Relaxed crystal structures

Y12Co6Al (Im-3), relaxed in r2SCAN:
{"group": "Im-3", "cell": {"a": 9.713}, "sites": [["Y", "24g", 0, 0.1905, 0.3006], ["Co", "12e", 0.1116, 0, 0.5], ["Al", "2a", 0, 0, 0]]}
